Relaxed structures: I41/amd CaCrO4(110) on I41/amd GdVO4(110)

1 cell of CaCrO4(110) on 1 of GdVO4(110), with [1-1-1] along [1-1-1]; the film is strained by +1.0% and −0.8% in the plane and −0.4% along its normal. The learned potential PET-MAD placed the film on the substrate, for up to three pairs of terminations. DFT then relaxed up to 6 Å on each side of the interface, with the rest of the substrate held and the rest of the film rigid, and the same atoms of each slab alone.

The interface (8 Ca, 8 Cr, 8 Gd, 64 O and 8 V atoms), relaxed in r2SCAN+rVV10:
96
Lattice="5.9665 0 0 -2.6229 5.3591 0 0 0 53.76" pbc="T T F"
O 4.64 1.228 6.973
O -1.287 4.131 6.966
V -1.312 2.681 7.836
Gd 2.981 0.001 8.064
O 3.217 2.307 8.783
O 0.118 3.055 8.793
O 1.381 0.425 9.533
O 1.958 4.939 9.538
V 0 0.001 10.449
Gd 1.672 2.68 10.397
O -0.196 1.412 11.37
O 3.544 3.944 11.364
O 2.791 1.422 11.995
O 0.555 3.936 11.997
V 2.983 0 12.923
Gd -1.311 2.68 12.923
O 4.351 0.434 13.853
O -1.007 4.925 13.853
O 0.304 2.246 14.523
O 3.039 3.113 14.523
Gd 0 0 15.454
V 1.672 2.68 15.454
O 1.883 1.261 16.384
O 1.46 4.098 16.384
O 4.867 1.261 17.054
O -1.523 4.099 17.054
Gd 2.983 0 17.985
V -1.311 2.68 17.985
O 3.288 2.246 18.915
O 0.056 3.113 18.915
O 1.367 0.434 19.585
O 1.976 4.925 19.585
V 0 0 20.516
Gd 1.672 2.68 20.516
O -0.206 1.415 21.442
O 3.55 3.943 21.442
O 2.775 1.412 22.11
O 0.569 3.945 22.112
V 2.982 -0.001 23.039
Gd 4.654 2.679 23.047
O 4.349 0.435 23.964
O -1.009 4.924 23.962
O 0.295 2.25 24.645
O 3.044 3.108 24.642
Gd 3.343 5.358 25.537
V 1.671 2.678 25.576
O 1.852 1.254 26.488
O 1.493 4.101 26.491
O 4.914 1.343 27.176
O -1.569 4.009 27.171
Cr 4.653 2.677 28.099
Ca 0.359 5.357 28.06
O 3.35 2.313 29.01
O -0.015 3.045 29.016
O 1.299 0.371 29.694
O 2.035 4.985 29.701
Ca 1.67 2.676 30.627
Cr 3.342 5.356 30.617
O -0.262 1.331 31.535
O 3.608 4.018 31.528
O 2.693 1.32 32.241
O 0.656 4.027 32.251
Ca 4.651 2.675 33.161
Cr 0.359 5.355 33.16
O 4.239 0.434 34.133
O -0.907 4.926 34.123
O 0.405 2.246 34.739
O 2.929 3.115 34.735
Cr 1.669 2.676 35.703
Ca 3.342 5.357 35.703
O 1.836 1.351 36.667
O 1.507 3.998 36.673
O 4.821 1.347 37.284
O -1.471 3.994 37.269
Cr 4.654 2.676 38.244
Ca 0.356 5.355 38.245
O 3.388 2.246 39.206
O -0.056 3.113 39.216
O 1.257 0.435 39.819
O 2.076 4.925 39.823
Ca 1.67 2.677 40.786
Cr 3.341 5.356 40.787
O -0.293 1.318 41.709
O 3.637 4.03 41.701
O 2.729 1.324 42.406
O 0.616 4.023 42.416
Cr 0.358 5.356 43.326
Ca 4.651 2.675 43.364
O 4.29 0.355 44.246
O -0.959 5.001 44.237
O 0.31 2.359 45.022
O 3.021 3 45.02
Ca 3.341 5.353 45.769
Cr 1.667 2.675 45.937
O 1.804 1.323 46.827
O 1.533 4.019 46.837

The strained slab of I41/amd CaCrO4(110) alone (8 Ca, 8 Cr and 32 O atoms), relaxed in r2SCAN+rVV10:
48
Lattice="5.9665 0 0 -2.6229 5.3591 0 0 0 33.6" pbc="T T F"
O -1.44 4.014 6.934
O 4.798 1.32 6.955
Cr 4.65 2.672 7.84
Ca 0.352 5.354 8.007
O 3.283 2.356 8.742
O 0.027 2.997 8.772
O 1.3 0.358 9.525
O 2.019 5 9.543
Ca 1.667 2.675 10.413
Cr 3.339 5.354 10.449
O -0.252 1.322 11.371
O 3.603 4.021 11.357
O 2.693 1.315 12.063
O 0.655 4.027 12.077
Ca 4.65 2.674 12.99
Cr 0.359 5.354 12.989
O 4.238 0.432 13.961
O -0.908 4.924 13.952
O 0.404 2.244 14.568
O 2.928 3.114 14.564
Cr 1.668 2.675 15.532
Ca 3.341 5.356 15.532
O 1.836 1.35 16.496
O 1.507 3.997 16.502
O 4.821 1.346 17.113
O -1.472 3.993 17.098
Cr 4.653 2.675 18.073
Ca 0.356 5.354 18.074
O 3.387 2.245 19.035
O -0.057 3.112 19.045
O 1.256 0.434 19.647
O 2.076 4.924 19.652
Ca 1.67 2.676 20.615
Cr 3.34 5.355 20.616
O -0.294 1.317 21.538
O 3.636 4.029 21.53
O 2.728 1.323 22.235
O 0.615 4.022 22.244
Ca 4.65 2.673 23.193
Cr 0.357 5.355 23.155
O 4.29 0.354 24.075
O -0.96 5 24.066
O 3.02 2.999 24.848
O 0.31 2.358 24.851
Ca 3.341 5.352 25.598
Cr 1.667 2.673 25.766
O 1.804 1.322 26.656
O 1.533 4.018 26.666
